Relaxed structures from a DFT study of Li on Ta's site in Ta2O5 (C2/c)

They can include metastable forms and reference structures, such as a clean host or a free molecule. Learned potentials proposed many of the starting structures, and made any amorphous part.

A periodic cell (LiO120Ta47, charge -1, atomic moments summing to 0.8 μB), relaxed in r2SCAN:
168
Lattice="-12.8228 0 -0.0563 -3.7247 7.3006 -10.7666 -3.7247 -7.3006 -10.7666" pbc="T T T"
O -7.926 0.313 -20.2
Li -18.922 0.51 -19.977
O -10.632 -0.362 -19.518
O -13.125 0.283 -19.025
O -15.994 -0.301 -18.725
O -12.102 -2.095 -18.184
O -18.498 0.331 -18.066
Ta -16.726 1.213 -17.686
Ta -10.254 -1.175 -17.617
O -8.479 -0.497 -17.478
Ta -13.13 1.283 -17.467
O -14.892 1.922 -17.496
Ta -6.693 -1.179 -17.412
O -17.666 -2.098 -16.87
O -11.266 0.352 -16.868
O -17.672 2.804 -16.855
O -13.779 -0.269 -16.387
O -7.344 -2.711 -16.289
O -7.349 2.157 -16.318
O -10.264 -2.164 -16.043
O -16.649 0.282 -16.025
O -10.238 2.712 -16.039
O -12.761 -2.761 -15.493
O -12.748 2.087 -15.51
O -6.355 -0.362 -15.428
Ta -17.298 -1.197 -14.954
Ta -10.893 -3.651 -14.919
Ta -10.915 1.214 -14.948
Ta -17.277 3.62 -14.938
O -9.124 -4.347 -14.804
O -15.53 -1.94 -14.825
Ta -13.763 -1.188 -14.82
O -9.129 0.503 -14.834
O -15.525 2.919 -14.821
Ta -7.328 -3.649 -14.716
Ta -7.357 1.197 -14.732
Ta -13.752 3.663 -14.738
O -11.928 -0.341 -14.191
O -11.889 4.502 -14.192
O -5.499 -2.782 -14.129
O -5.501 2.097 -14.148
O -14.428 0.282 -13.654
O -8.014 -2.141 -13.612
O -8.005 2.707 -13.617
O -14.39 5.119 -13.633
O -14.455 -4.642 -13.516
O -17.317 -5.144 -13.364
O -10.913 -2.663 -13.358
O -10.899 2.143 -13.356
O -17.333 4.619 -13.386
O -17.314 -0.278 -13.346
O -13.43 -2.04 -12.857
O -7.011 -4.515 -12.772
O -6.992 0.364 -12.782
O -13.396 2.76 -12.81
O -7.007 5.224 -12.792
Ta -11.593 -6.103 -12.232
O -9.84 -5.333 -12.156
Ta -5.16 -3.648 -12.188
Ta -11.496 -1.139 -12.238
Ta -5.152 1.239 -12.204
O -16.197 1.94 -12.159
Ta -11.548 3.653 -12.228
Ta -5.155 6.12 -12.193
Ta -14.309 -3.478 -12.087
O -9.751 -0.438 -12.117
Ta -14.417 1.236 -12.076
O -9.778 4.368 -12.149
Ta -8.062 -6.032 -12.005
O -16.166 -3.05 -12.045
Ta -7.978 -1.195 -12.036
Ta -8.004 3.673 -12.042
Ta -14.438 6.105 -12.014
O -6.159 -2.07 -11.458
O -12.584 0.353 -11.499
O -6.18 2.778 -11.463
O -12.553 5.165 -11.532
O -12.748 -4.589 -11.423
O -15.083 -0.289 -10.957
O -15.127 4.543 -10.985
O -8.688 -2.667 -10.937
O -8.689 2.17 -10.922
O -8.713 7.036 -10.942
O -11.533 -7.023 -10.652
O -11.603 -2.175 -10.738
O -11.555 2.689 -10.652
O -5.168 5.115 -10.651
O -5.219 -4.618 -10.64
O -5.156 0.286 -10.622
O -13.989 6.82 -10.23
O -7.761 -5.188 -10.139
O -14.103 -2.798 -10.119
O -7.659 -0.33 -10.086
O -14.086 2.079 -10.121
O -7.68 4.528 -10.103
Ta -12.302 6.077 -9.558
Ta -5.774 -6.192 -9.531
O -15.6 -4.887 -9.537
O -10.464 -4.337 -9.471
Ta -12.261 -3.682 -9.495
Ta -5.827 -1.214 -9.504
Ta -12.244 1.212 -9.536
Ta -5.847 3.642 -9.512
O -10.482 5.347 -9.486
Ta -8.69 -3.659 -9.374
O -4.053 -1.925 -9.41
Ta -15.106 -1.208 -9.359
O -10.471 0.485 -9.448
Ta -8.698 1.204 -9.355
O -4.071 2.926 -9.405
Ta -15.118 3.632 -9.386
Ta -8.742 6.071 -9.36
O -6.846 -2.76 -8.783
O -13.268 -0.334 -8.8
O -6.861 2.095 -8.77
O -13.266 4.489 -8.802
O -13.118 -5.133 -8.672
O -2.973 -4.401 -8.288
O -9.366 -2.131 -8.252
O -2.959 0.282 -8.21
O -9.377 2.689 -8.225
O -2.933 5.148 -8.224
O -12.206 -2.619 -7.985
O -12.248 2.156 -7.959
O -5.808 -5.126 -7.945
O -5.826 -0.255 -7.933
O -5.845 4.602 -7.945
O -8.359 -4.495 -7.434
O -14.737 -2.073 -7.43
O -8.337 0.356 -7.405
O -14.766 2.778 -7.431
Ta -6.472 -3.672 -6.877
Ta -12.931 3.682 -6.858
Ta -12.884 -1.171 -6.843
Ta -6.515 1.245 -6.824
O -11.153 4.379 -6.763
O -4.718 -2.911 -6.707
Ta -9.342 -1.207 -6.672
O -11.119 -0.461 -6.728
O -4.736 1.954 -6.727
Ta -9.378 3.676 -6.666
Ta -2.963 1.25 -6.629
Ta -2.931 -3.565 -6.532
O -7.519 -2.078 -6.092
O -13.94 0.357 -6.116
O -7.537 2.783 -6.08
O -10.034 -2.701 -5.563
O -3.628 -0.26 -5.525
O -10.051 2.197 -5.512
O -12.917 -2.159 -5.283
O -6.507 0.282 -5.254
O -12.923 2.705 -5.286
O -2.631 -2.758 -4.732
O -9.018 -0.327 -4.71
O -2.611 2.088 -4.696
Ta -7.181 -1.247 -4.165
Ta -13.585 1.206 -4.177
O -11.816 0.496 -4.074
O -5.402 -1.929 -4.045
Ta -10.04 1.202 -3.96
Ta -3.65 -1.17 -3.918
O -1.79 -0.336 -3.377
O -8.217 2.123 -3.387
O -4.319 0.303 -2.847
O -7.194 -0.269 -2.581
O -9.69 0.336 -2.046
O -12.479 -0.479 -1.411
O -2.493 0.34 -0.71

A periodic cell (LiO120Ta47, charge +1, atomic moments summing to 0.9 μB), relaxed in r2SCAN:
168
Lattice="-12.8228 0 -0.0563 -3.7247 7.3006 -10.7666 -3.7247 -7.3006 -10.7666" pbc="T T T"
O -7.646 0.882 -20.171
Li -18.433 0.675 -19.887
O -10.528 -0.335 -19.56
O -13.05 0.296 -19.037
O -15.996 -0.284 -18.745
O -12.078 -2.072 -18.2
O -18.47 0.343 -18.036
Ta -16.686 1.22 -17.654
Ta -10.228 -1.187 -17.598
O -8.453 -0.48 -17.54
Ta -13.106 1.278 -17.468
O -14.872 1.938 -17.534
Ta -6.674 -1.177 -17.423
O -17.654 -2.095 -16.87
O -11.247 0.358 -16.881
O -17.685 2.808 -16.857
O -13.778 -0.258 -16.403
O -7.349 -2.697 -16.297
O -7.344 2.146 -16.32
O -10.233 -2.148 -16.028
O -16.623 0.295 -16.013
O -10.228 2.726 -16.043
O -12.747 -2.745 -15.503
O -12.727 2.086 -15.519
O -6.34 -0.361 -15.426
Ta -17.296 -1.196 -14.952
Ta -10.907 -3.65 -14.913
Ta -10.909 1.203 -14.939
Ta -17.218 3.599 -14.9
O -9.133 -4.348 -14.809
O -15.524 -1.936 -14.829
Ta -13.765 -1.173 -14.827
O -9.12 0.499 -14.841
O -15.486 2.903 -14.813
Ta -7.348 -3.646 -14.733
Ta -7.352 1.184 -14.72
Ta -13.709 3.674 -14.736
O -11.919 -0.339 -14.186
O -11.88 4.512 -14.196
O -5.502 -2.778 -14.133
O -5.484 2.099 -14.149
O -14.419 0.291 -13.664
O -8.016 -2.138 -13.615
O -7.991 2.713 -13.625
O -14.389 5.124 -13.644
O -14.468 -4.631 -13.534
O -17.328 -5.14 -13.36
O -10.883 2.147 -13.362
O -17.314 4.62 -13.371
O -10.918 -2.667 -13.35
O -17.315 -0.281 -13.342
O -13.43 -2.025 -12.871
O -7.027 -4.503 -12.765
O -6.996 0.371 -12.782
O -13.38 2.76 -12.811
O -7.012 5.249 -12.786
Ta -11.609 -6.101 -12.22
Ta -5.165 -3.611 -12.227
Ta -11.503 -1.152 -12.222
Ta -5.143 1.241 -12.195
O -16.19 1.936 -12.158
Ta -11.538 3.642 -12.213
Ta -5.165 6.126 -12.193
O -9.846 -5.308 -12.121
Ta -14.307 -3.461 -12.109
O -9.76 -0.454 -12.089
Ta -14.406 1.235 -12.078
O -9.769 4.37 -12.148
Ta -8.085 -6.002 -12.014
O -16.17 -3.053 -12.049
Ta -7.975 -1.19 -12.042
Ta -8.001 3.67 -12.046
Ta -14.443 6.095 -12.021
O -6.169 -2.047 -11.469
O -12.584 0.348 -11.494
O -6.162 2.798 -11.463
O -12.537 5.162 -11.535
O -12.774 -4.599 -11.431
O -15.081 -0.304 -10.968
O -15.113 4.536 -10.993
O -8.688 -2.687 -10.933
O -8.682 2.172 -10.929
O -8.677 7.064 -10.934
O -11.662 -2.201 -10.727
O -11.526 -7.022 -10.648
O -5.274 -4.549 -10.648
O -5.161 0.295 -10.613
O -11.548 2.68 -10.64
O -5.158 5.171 -10.616
O -13.963 6.8 -10.243
O -7.717 -5.195 -10.065
O -14.174 -2.869 -10.118
O -7.669 -0.33 -10.084
O -14.083 2.07 -10.12
O -7.668 4.535 -10.108
Ta -12.283 6.055 -9.564
Ta -5.985 -6.037 -9.536
O -16.049 -5.148 -9.531
O -10.494 -4.338 -9.455
Ta -12.312 -3.714 -9.489
Ta -5.843 -1.204 -9.501
Ta -12.251 1.2 -9.528
Ta -5.837 3.645 -9.515
O -10.453 5.343 -9.5
O -4.073 -1.937 -9.417
Ta -15.13 -1.219 -9.371
O -10.472 0.483 -9.438
Ta -8.703 1.213 -9.357
O -4.065 2.933 -9.408
Ta -15.108 3.629 -9.39
Ta -8.727 6.056 -9.369
Ta -8.755 -3.574 -9.323
O -6.868 -2.745 -8.774
O -13.28 -0.364 -8.797
O -6.856 2.1 -8.769
O -13.25 4.483 -8.803
O -13.236 -5.172 -8.701
O -3.162 -4.552 -8.333
O -9.398 -2.099 -8.243
O -2.964 0.267 -8.212
O -9.37 2.704 -8.232
O -2.915 5.169 -8.245
O -5.869 -5.102 -7.96
O -12.248 -2.659 -7.977
O -12.254 2.143 -7.951
O -5.836 -0.255 -7.923
O -5.845 4.603 -7.943
O -8.352 -4.465 -7.418
O -14.782 -2.127 -7.446
O -8.352 0.366 -7.397
O -14.767 2.779 -7.435
Ta -12.918 -1.188 -6.852
Ta -12.92 3.68 -6.859
Ta -6.523 -3.601 -6.829
O -4.697 -2.95 -6.759
Ta -6.512 1.258 -6.827
O -11.146 4.384 -6.769
O -11.158 -0.465 -6.725
O -4.733 1.954 -6.724
Ta -9.368 3.686 -6.671
Ta -9.379 -1.151 -6.637
Ta -2.96 1.251 -6.638
Ta -2.928 -3.514 -6.368
O -7.522 -2.053 -6.092
O -13.95 0.341 -6.119
O -7.532 2.799 -6.082
O -10.019 -2.693 -5.567
O -3.626 -0.264 -5.522
O -10.044 2.204 -5.517
O -12.956 -2.179 -5.287
O -12.921 2.704 -5.284
O -6.518 0.295 -5.25
O -2.663 -2.752 -4.672
O -9.027 -0.323 -4.715
O -2.616 2.094 -4.699
Ta -13.588 1.219 -4.178
Ta -7.177 -1.216 -4.146
O -11.822 0.496 -4.074
O -5.404 -1.915 -4.047
Ta -10.056 1.223 -3.956
Ta -3.675 -1.106 -3.881
O -1.807 -0.325 -3.371
O -8.218 2.126 -3.383
O -4.369 0.355 -2.857
O -7.182 -0.255 -2.564
O -9.689 0.338 -2.047
O -12.484 -0.475 -1.379
O -2.459 0.374 -0.698

A periodic cell (LiO50Ta19, charge +2, net moment 2 μB), relaxed in HSE06:
70
Lattice="6.4114 -7.3006 0.0282 -7.7548 -2.4335 5.341 -5.068 -7.3006 -5.3974" pbc="T T T"
O 1.194 -13.59 -4.149
Ta -0.92 -13.304 -4.148
Ta -3.582 -10.825 -3.951
Li -3.242 -6.481 -3.647
O -1.762 -10.073 -3.384
O -1.779 -14.908 -3.329
O -4.274 -9.383 -2.872
O -0.811 -12.412 -2.561
O -7.197 -9.983 -2.56
O -0.785 -7.584 -2.569
O -3.281 -11.751 -2.01
O 3.12 -9.489 -1.999
O -3.272 -6.967 -1.833
Ta -7.853 -8.486 -1.463
Ta -1.381 -10.922 -1.37
O 0.433 -10.315 -1.373
Ta -1.481 -6.108 -1.448
O -6.057 -12.748 -1.285
O -6.084 -7.824 -1.346
Ta 2.084 -6.057 -1.265
O 0.33 -5.404 -1.312
Ta -4.215 -13.179 -1.221
Ta -4.279 -8.472 -1.249
Ta 2.2 -10.776 -0.877
O -8.843 -11.806 -0.788
O -2.56 -14.28 -0.662
O -2.434 -9.403 -0.683
O 3.962 -6.972 -0.638
O -2.468 -4.495 -0.63
O -4.925 -5.182 -0.229
O -5.091 -15.073 -0.116
O -4.925 -10.038 -0.148
O 1.468 -7.542 -0.081
O 1.485 -2.649 -0.147
O -8.044 -14.266 0.057
O -1.478 -11.925 0.118
O -7.983 -9.46 0.115
O -1.442 -7.023 0.182
O -1.477 -2.18 0.153
O -10.273 -10.199 0.564
O -3.984 -12.579 0.695
O -3.969 -7.686 0.701
O 2.426 -5.2 0.731
O -5.939 -14.843 0.819
O -4.005 -2.726 0.756
Ta -8.426 -11.019 1.231
Ta -2.108 -8.506 1.25
O -6.685 -11.709 1.311
O -6.755 -6.808 1.285
Ta -8.563 -6.17 1.301
Ta -1.986 -3.695 1.307
Ta -4.929 -10.929 1.443
O -0.333 -9.225 1.358
Ta -4.995 -6.131 1.367
O -0.257 -4.358 1.428
Ta 1.346 -8.366 1.546
O -3.141 -10.092 2.032
O -3.103 -5.199 1.971
O -9.527 -7.587 2.104
O -5.621 -4.6 2.442
O -5.672 -9.505 2.55
O 0.73 -6.973 2.653
O -2.131 -7.585 2.83
O -8.512 -5.103 2.787
O -4.662 -6.959 3.306
O -4.647 -2.06 3.343
Ta -2.747 -10.926 3.947
Ta -2.804 -6.048 3.875
O -0.992 -10.267 4.046
Ta -5.605 -3.64 3.989

A periodic cell (LiO50Ta19, charge +1, net moment 1 μB), relaxed in HSE06:
70
Lattice="6.4114 -7.3006 0.0282 -7.7548 -2.4335 5.341 -5.068 -7.3006 -5.3974" pbc="T T T"
O 1.2 -13.607 -4.141
Ta -0.919 -13.316 -4.134
Ta -3.572 -10.816 -3.964
Li -3.17 -6.556 -3.717
O -1.76 -10.097 -3.38
O -1.781 -14.903 -3.349
O -4.269 -9.389 -2.867
O -0.797 -12.42 -2.552
O -7.182 -9.977 -2.577
O -0.811 -7.566 -2.577
O -3.281 -11.763 -2.007
O 3.099 -9.49 -2.015
O -3.282 -6.95 -1.846
Ta -7.84 -8.498 -1.461
Ta -1.387 -10.908 -1.387
O 0.432 -10.31 -1.372
O -6.074 -7.782 -1.403
Ta -1.493 -6.105 -1.443
O -6.046 -12.756 -1.278
O 0.325 -5.41 -1.31
Ta -4.204 -13.186 -1.217
Ta -4.294 -8.45 -1.249
Ta 2.079 -6.06 -1.248
Ta 2.192 -10.773 -0.869
O -8.814 -11.823 -0.8
O -2.558 -14.285 -0.654
O -2.43 -9.395 -0.694
O 3.956 -6.977 -0.638
O -2.475 -4.49 -0.636
O -4.932 -5.161 -0.206
O 1.445 -2.763 -0.209
O -5.079 -15.084 -0.09
O -4.926 -10.012 -0.142
O 1.46 -7.546 -0.07
O -8.034 -14.288 0.055
O -1.487 -11.918 0.105
O -7.809 -9.435 0.101
O -1.489 -2.187 0.131
O -1.449 -7.018 0.176
O -10.239 -10.268 0.523
O -3.996 -12.571 0.696
O -3.97 -7.664 0.699
O 2.431 -5.214 0.744
O -5.935 -14.858 0.839
O -4.01 -2.723 0.761
Ta -8.531 -10.947 1.182
O -6.733 -11.684 1.271
Ta -2.151 -8.51 1.251
O -6.754 -6.786 1.298
Ta -8.562 -6.161 1.295
Ta -1.975 -3.699 1.302
Ta -5.009 -10.946 1.43
O -0.353 -9.217 1.352
Ta -5.008 -6.071 1.426
O -0.255 -4.366 1.44
Ta 1.331 -8.386 1.558
O -3.152 -10.083 2.035
O -3.072 -5.205 1.97
O -9.521 -7.574 2.098
O -5.571 -4.59 2.512
O -5.679 -9.51 2.567
O 0.726 -6.982 2.66
O -2.118 -7.59 2.83
O -8.516 -5.091 2.78
O -4.649 -6.977 3.312
O -4.631 -2.05 3.346
Ta -2.759 -10.92 3.928
Ta -2.79 -6.055 3.888
O -1.006 -10.259 4.068
Ta -5.611 -3.598 4.124

A periodic cell (LiO50Ta19), relaxed in HSE06:
70
Lattice="6.4114 -7.3006 0.0282 -7.7548 -2.4335 5.341 -5.068 -7.3006 -5.3974" pbc="T T T"
Ta -0.879 -13.29 -4.139
O 1.135 -13.628 -3.952
O 1.916 -12.452 -4.035
Ta -3.613 -10.809 -4.016
Li -3.322 -6.638 -3.72
O -1.744 -14.884 -3.389
O -1.77 -10.046 -3.407
O -4.259 -9.355 -2.894
O 1.956 -11.832 -2.815
O -0.836 -12.355 -2.571
O -7.185 -9.953 -2.627
O -0.78 -7.552 -2.604
O -3.304 -11.713 -2.082
O 3.159 -9.396 -2.022
O -3.239 -6.96 -1.857
Ta -7.823 -8.496 -1.5
Ta -1.462 -6.078 -1.485
Ta -1.366 -10.835 -1.421
O -6.07 -7.762 -1.409
Ta -4.129 -13.174 -1.331
O -5.988 -12.817 -1.283
O 0.384 -10.18 -1.279
Ta -4.285 -8.434 -1.269
Ta 2.111 -6.033 -1.276
O 0.357 -5.387 -1.329
Ta 2.169 -10.905 -1.193
O -8.791 -11.813 -0.808
O -2.589 -14.305 -0.668
O -2.44 -9.355 -0.711
O 3.982 -6.924 -0.658
O -2.435 -4.478 -0.689
O -4.911 -9.999 -0.169
O -4.925 -5.117 -0.169
O 1.447 -2.707 -0.24
O 1.49 -7.511 -0.101
O -1.509 -11.898 0.04
O -7.948 -14.278 0.058
O -7.785 -9.423 0.063
O -1.42 -6.992 0.148
O -1.438 -2.122 0.095
O -10.221 -10.191 0.478
O -4 -12.582 0.644
O -3.957 -2.74 0.604
O -3.956 -7.636 0.68
O 2.446 -5.152 0.7
Ta -8.53 -10.925 1.152
Ta -2.12 -8.467 1.218
Ta -2.069 -3.647 1.21
O -6.719 -11.634 1.259
O -0.327 -9.191 1.321
O -6.739 -6.742 1.272
Ta -8.551 -6.116 1.26
Ta -4.975 -10.94 1.401
Ta 1.416 -8.49 1.439
Ta -4.985 -6.048 1.422
O -0.302 -4.29 1.364
O -3.124 -10.044 1.983
O -3.06 -5.183 1.964
O -9.423 -7.562 2.072
O -5.64 -9.474 2.533
O -5.567 -4.568 2.505
O 0.809 -7.035 2.628
O -8.49 -5.04 2.74
O -2.098 -7.57 2.809
O -4.611 -6.947 3.315
O -4.594 -2.056 3.295
Ta -2.757 -10.875 3.9
Ta -2.747 -6.045 3.892
O -0.981 -10.185 4.041
Ta -5.612 -3.559 4.094

A periodic cell (LiO50Ta19, charge -1, net moment 1 μB), relaxed in HSE06:
70
Lattice="6.4114 -7.3006 0.0282 -7.7548 -2.4335 5.341 -5.068 -7.3006 -5.3974" pbc="T T T"
O 1.04 -13.893 -4.266
Ta -0.937 -13.306 -4.135
Ta -3.656 -10.846 -3.992
Li -3.347 -6.171 -3.678
O -1.766 -14.906 -3.362
O -1.774 -10.086 -3.379
O -4.265 -9.403 -2.862
O 2.154 -11.87 -2.824
O -0.793 -12.421 -2.552
O -7.171 -9.982 -2.574
O -0.759 -7.594 -2.551
O -3.3 -11.77 -2.084
O 3.161 -9.372 -2.024
O -3.231 -6.983 -1.854
Ta -7.826 -8.52 -1.474
Ta -1.462 -6.1 -1.46
Ta -1.352 -10.86 -1.425
O -6.066 -7.775 -1.408
Ta -4.146 -13.22 -1.326
O -6.001 -12.839 -1.265
Ta 2.19 -11.002 -1.333
O 0.381 -10.227 -1.313
Ta -4.275 -8.442 -1.259
Ta 2.105 -6.071 -1.288
O 0.352 -5.403 -1.311
O -8.798 -11.829 -0.787
O -2.593 -14.321 -0.654
O -2.428 -9.381 -0.699
O 3.95 -6.937 -0.677
O -2.422 -4.499 -0.669
O -4.91 -10.013 -0.163
O 1.446 -2.725 -0.205
O 1.484 -7.545 -0.096
O -4.92 -5.131 -0.146
O -1.504 -11.928 0.042
O -7.987 -14.262 0.123
O -7.8 -9.428 0.097
O -1.448 -2.136 0.107
O -5.932 -15.692 0.225
O -1.423 -7.014 0.167
O -10.238 -10.208 0.534
O -4.002 -12.603 0.644
O -3.955 -7.653 0.69
O 2.412 -5.193 0.71
O -3.925 -2.738 0.746
Ta -8.575 -10.933 1.19
Ta -2.12 -8.499 1.241
Ta -2.132 -3.64 1.233
O -6.736 -11.638 1.252
O -0.332 -9.221 1.328
O -6.732 -6.757 1.287
Ta -8.542 -6.138 1.257
Ta -4.993 -10.98 1.394
Ta 1.431 -8.546 1.436
Ta -4.972 -6.049 1.428
O -0.333 -4.3 1.372
O -3.128 -10.062 1.977
O -3.062 -5.207 1.995
O -9.381 -7.611 2.064
O -5.654 -9.488 2.515
O -5.557 -4.594 2.541
O 0.799 -7.071 2.65
O -8.518 -5.085 2.748
O -2.116 -7.59 2.828
O -4.614 -6.972 3.346
O -4.603 -2.067 3.346
Ta -2.796 -10.913 3.902
Ta -2.761 -6.076 3.934
O -0.992 -10.276 3.972
Ta -5.612 -3.578 4.13

A periodic cell (LiO50Ta19, charge -2), relaxed in HSE06:
70
Lattice="6.4114 -7.3006 0.0282 -7.7548 -2.4335 5.341 -5.068 -7.3006 -5.3974" pbc="T T T"
Ta -0.657 -13.47 -4.157
Li -3.714 -6.302 -4.098
O -5.494 -6.904 -4.05
Ta -3.616 -10.987 -3.936
O -1.805 -14.961 -3.363
O -1.75 -10.053 -3.383
O -3.553 -4.548 -2.867
O -4.284 -9.468 -2.828
O -0.818 -7.445 -2.661
O -7.189 -9.979 -2.588
O -0.729 -12.471 -2.548
O -3.193 -11.779 -2.071
O 3.136 -9.345 -1.969
O -3.261 -7.009 -1.831
Ta -1.462 -10.995 -1.561
O 0.449 -10.388 -1.498
Ta -7.844 -8.465 -1.49
O -6.123 -12.646 -1.39
O -6.079 -7.806 -1.351
Ta -1.556 -6.144 -1.392
O 0.274 -5.402 -1.383
Ta -4.286 -8.501 -1.28
Ta 2.208 -10.921 -1.16
Ta 2.033 -6.03 -1.214
Ta -4.429 -13.546 -1.123
O -8.837 -11.856 -0.764
O -2.421 -9.403 -0.69
O 3.94 -6.954 -0.664
O -2.457 -14.264 -0.625
O -2.414 -4.541 -0.579
O -5.041 -14.925 -0.276
O -4.928 -5.172 -0.179
O -4.945 -9.981 -0.115
O 1.45 -7.58 -0.136
O 1.449 -2.711 -0.118
O -7.879 -14.334 0.099
O -1.427 -11.824 0.145
O -7.813 -9.452 0.054
O -1.46 -2.186 0.125
O -1.413 -7.042 0.179
O -10.27 -10.182 0.51
O -3.968 -12.471 0.631
O 2.375 -5.19 0.637
O -3.95 -2.792 0.593
O -3.96 -7.656 0.717
Ta -8.593 -10.901 1.138
Ta -2.139 -8.577 1.244
Ta -8.534 -5.929 1.16
O -6.759 -11.635 1.284
O -0.338 -9.228 1.337
O -6.808 -6.759 1.309
Ta -2.091 -3.687 1.283
Ta -5.035 -10.928 1.442
Ta -5.004 -6.094 1.429
O -0.33 -4.357 1.372
Ta 1.406 -8.45 1.494
O -3.127 -10.079 2.017
O -3.129 -5.212 1.987
O -9.932 -7.349 2.203
O 0.776 -7.001 2.522
O -5.6 -4.625 2.538
O -5.649 -9.457 2.551
O -2.136 -7.586 2.795
O -8.532 -5.077 2.773
O -4.658 -6.975 3.332
O -4.624 -2.099 3.311
Ta -2.787 -6.093 3.929
Ta -2.801 -10.91 3.968
O -1.013 -10.253 4.002
Ta -5.657 -3.617 4.147

A periodic cell (LiO50Ta19, charge -3, net moment 1 μB), relaxed in HSE06:
70
Lattice="6.4114 -7.3006 0.0282 -7.7548 -2.4335 5.341 -5.068 -7.3006 -5.3974" pbc="T T T"
Ta -0.639 -13.442 -4.126
Ta -3.614 -10.93 -3.974
O -5.471 -6.863 -4.038
Li -3.632 -6.11 -3.882
O -1.781 -10.046 -3.4
O -1.788 -14.922 -3.347
O 2.107 -11.816 -2.815
O -4.272 -9.431 -2.823
O -0.767 -12.393 -2.556
O -7.172 -9.964 -2.583
O -0.768 -7.548 -2.567
O -3.278 -11.772 -2.04
O 3.159 -9.334 -2.004
O -3.25 -6.948 -1.88
Ta -1.389 -10.932 -1.468
Ta -7.824 -8.477 -1.484
Ta -1.522 -6.054 -1.509
O -6.073 -7.769 -1.35
Ta -4.259 -13.323 -1.299
O -6.051 -12.725 -1.325
Ta 2.138 -10.937 -1.327
O 0.346 -10.188 -1.338
Ta -4.265 -8.441 -1.288
O 0.326 -5.384 -1.323
Ta 2.078 -6.018 -1.213
O -8.811 -11.832 -0.757
O -2.505 -14.256 -0.676
O -2.446 -9.36 -0.69
O 3.964 -6.918 -0.65
O -2.448 -4.474 -0.674
O -4.846 -14.882 -0.225
O -4.94 -9.94 -0.131
O 1.487 -7.554 -0.128
O -4.942 -5.079 -0.131
O 1.434 -2.668 -0.14
O -7.851 -14.32 0.094
O -1.439 -11.873 0.088
O -7.819 -9.423 0.079
O -1.43 -6.981 0.129
O -1.454 -2.137 0.093
O -10.247 -10.159 0.542
O -3.935 -12.445 0.664
O -3.956 -7.594 0.7
O 2.386 -5.145 0.653
O -3.927 -2.716 0.736
Ta -8.578 -10.907 1.188
Ta -2.105 -8.465 1.202
Ta -8.564 -6.064 1.246
Ta -2.13 -3.627 1.233
O -6.733 -11.59 1.274
O -0.321 -9.169 1.347
O -6.745 -6.71 1.306
Ta -4.984 -10.91 1.415
Ta 1.462 -8.499 1.45
Ta -4.984 -6.021 1.432
O -0.34 -4.284 1.359
O -3.113 -10.01 2.001
O -3.082 -5.175 1.989
O -9.394 -7.543 2.058
O 0.806 -6.953 2.514
O -5.621 -9.433 2.559
O -5.568 -4.574 2.585
O -2.108 -7.538 2.793
O -8.5 -5.037 2.763
O -4.621 -2.042 3.345
O -4.61 -6.936 3.357
Ta -2.791 -10.874 3.919
Ta -2.795 -6.075 3.938
O -1.004 -10.196 4.008
Ta -5.648 -3.54 4.172

A periodic cell (LiO50Ta19, charge -4), relaxed in HSE06:
70
Lattice="6.4114 -7.3006 0.0282 -7.7548 -2.4335 5.341 -5.068 -7.3006 -5.3974" pbc="T T T"
Ta -0.639 -13.471 -4.14
O -5.481 -6.918 -4.04
Li -3.689 -6.102 -3.956
Ta -3.639 -11.021 -3.917
O -1.787 -14.954 -3.359
O -1.78 -10.075 -3.404
O 2.104 -11.857 -2.811
O -4.291 -9.46 -2.831
O -0.751 -12.449 -2.557
O -7.167 -9.988 -2.599
O -0.773 -7.579 -2.563
O -3.258 -11.788 -2.071
O 3.142 -9.372 -2.008
O -3.261 -6.981 -1.888
Ta -1.456 -11.011 -1.483
Ta -7.847 -8.498 -1.475
Ta -1.545 -6.072 -1.518
O -6.096 -12.656 -1.378
O 0.308 -10.248 -1.366
Ta 2.092 -10.963 -1.326
Ta -4.278 -8.474 -1.297
O -6.078 -7.815 -1.345
O 0.314 -5.426 -1.328
Ta 2.074 -6.047 -1.217
Ta -4.388 -13.556 -1.143
O -8.827 -11.861 -0.754
O -2.418 -14.255 -0.674
O -2.46 -9.392 -0.691
O 3.957 -6.955 -0.665
O -2.464 -4.51 -0.684
O -4.994 -14.933 -0.267
O -4.942 -9.973 -0.13
O 1.477 -7.593 -0.132
O -4.955 -5.113 -0.126
O 1.445 -2.703 -0.096
O -7.86 -14.346 0.086
O -1.445 -11.883 0.121
O -7.819 -9.462 0.078
O -1.44 -7.014 0.118
O -1.462 -2.17 0.084
O -10.252 -10.177 0.555
O 2.386 -5.196 0.643
O -3.955 -12.506 0.665
O -3.966 -7.623 0.695
O -3.941 -2.749 0.726
Ta -8.59 -10.942 1.2
Ta -2.109 -8.498 1.189
Ta -8.544 -6.104 1.231
Ta -2.158 -3.64 1.229
O -6.74 -11.623 1.272
O -0.337 -9.201 1.344
O -6.741 -6.751 1.321
O -0.365 -4.321 1.327
Ta -4.995 -10.947 1.412
Ta -4.979 -6.051 1.443
Ta 1.443 -8.499 1.47
O -3.123 -10.047 1.992
O -9.395 -7.575 2.044
O -3.105 -5.204 1.987
O 0.804 -7.011 2.528
O -5.631 -9.472 2.553
O -5.585 -4.609 2.592
O -2.127 -7.561 2.779
O -8.513 -5.076 2.758
O -4.632 -6.977 3.348
O -4.612 -2.091 3.356
Ta -2.794 -10.915 3.906
Ta -2.767 -6.08 3.934
O -1.013 -10.244 4.004
Ta -5.661 -3.609 4.201
